Relaxed point defects in CdAl4O7 (C2/c)

Each is one defect in a periodic cell, named by the atoms that it adds and removes. Nearby atoms may have rearranged, and its site needn't be the most stable one. Unless it was free, the lattice is the bulk crystal's, which may come from another functional.

One O vacancy (Al32Cd8O55), relaxed in r2SCAN:
95
Lattice="-1.4555 8.8541 5.2171 0 -17.7083 0 11.1714 0 5.2603" pbc="T T T"
O 1.213 -15.497 0.825
O 1.266 -6.665 0.785
Al 1.193 -4.997 1.225
Al 1.205 -13.814 1.25
O -0.36 -13.02 1.312
Al 1.512 -8.122 1.694
Al 1.477 0.739 1.716
O 4.29 -13.843 2.124
O 4.285 -4.993 2.126
O 3.193 -8.384 2.291
O 3.156 0.478 2.303
O 1.662 -13.731 2.985
O 1.641 -4.887 2.973
O 0.549 -8.273 3.154
O 6.842 -15.497 3.399
O 0.494 -11.063 3.425
O 6.825 -6.637 3.401
O 0.504 -2.18 3.386
Al 3.336 -13.995 3.588
Al 3.317 -5.16 3.578
Al 0.474 -3.863 3.845
Cd -0.731 1.649 3.752
Cd 5.235 -11.417 3.932
O 5.222 -9.1 3.925
Al 6.788 -8.296 3.887
O -1.088 -4.671 3.92
Cd 5.229 -2.574 3.931
O 5.209 -0.249 3.892
Al 6.782 0.546 3.868
O -1.066 4.107 3.916
Al 0.464 4.968 3.862
Al 3.649 -8.307 4.029
Al 3.659 0.565 4.035
Al 7.129 -14.02 4.279
Al 0.778 -9.586 4.306
Al 7.12 -5.16 4.276
Al 0.763 -0.718 4.292
O 3.598 -6.632 4.47
O 3.613 2.237 4.469
O 9.86 -17.162 4.736
O 3.56 -12.682 4.739
O 9.915 -8.26 4.737
O 3.55 -3.841 4.724
O 8.81 -13.762 4.874
O 2.456 -9.309 4.903
O 8.792 -4.91 4.876
O 2.435 -0.424 4.874
O 7.24 -8.366 5.617
O 0.923 -3.95 5.585
O 7.217 0.477 5.608
O 0.918 4.895 5.598
O 6.159 -4.989 5.734
O 6.168 3.857 5.734
O -0.15 -0.615 5.783
O -0.188 8.285 5.776
O 6.127 -11.058 6.01
O 6.107 -2.2 6.013
Al 8.942 -8.108 6.187
Al 2.6 -3.68 6.187
Al 8.902 0.728 6.193
Al 2.591 5.178 6.196
Al 6.06 -9.393 6.479
O 4.485 -8.592 6.524
Cd 4.501 -6.271 6.539
Cd 10.772 -1.894 6.534
Al 6.048 -0.538 6.49
O 4.476 0.259 6.495
Cd 4.497 2.589 6.547
Al 9.258 -13.851 6.617
Cd 10.781 -10.728 6.579
Al 2.91 -9.383 6.644
Al 9.239 -4.986 6.607
O 10.804 -4.18 6.558
Al 2.906 -0.531 6.62
Al 6.397 -3.679 6.887
Al 6.408 5.169 6.887
O 9.189 -6.642 7.099
O 2.88 -2.202 7.063
O 9.222 2.192 7.068
O 2.862 6.652 7.085
O 9.131 -9.435 7.338
O 9.14 -0.587 7.344
O 8.076 -3.951 7.478
O 8.082 4.874 7.484
O 6.494 -9.34 8.22
O 6.502 -0.456 8.223
O 5.445 -3.846 8.35
O 5.44 5.007 8.341
Al 8.18 -9.619 8.798
Al 8.192 -0.716 8.822
Cd 10.051 -6.985 9.185
Al 8.515 -3.872 9.219
Al 8.545 4.919 9.221
O 8.461 -2.208 9.686
O 8.479 6.602 9.662
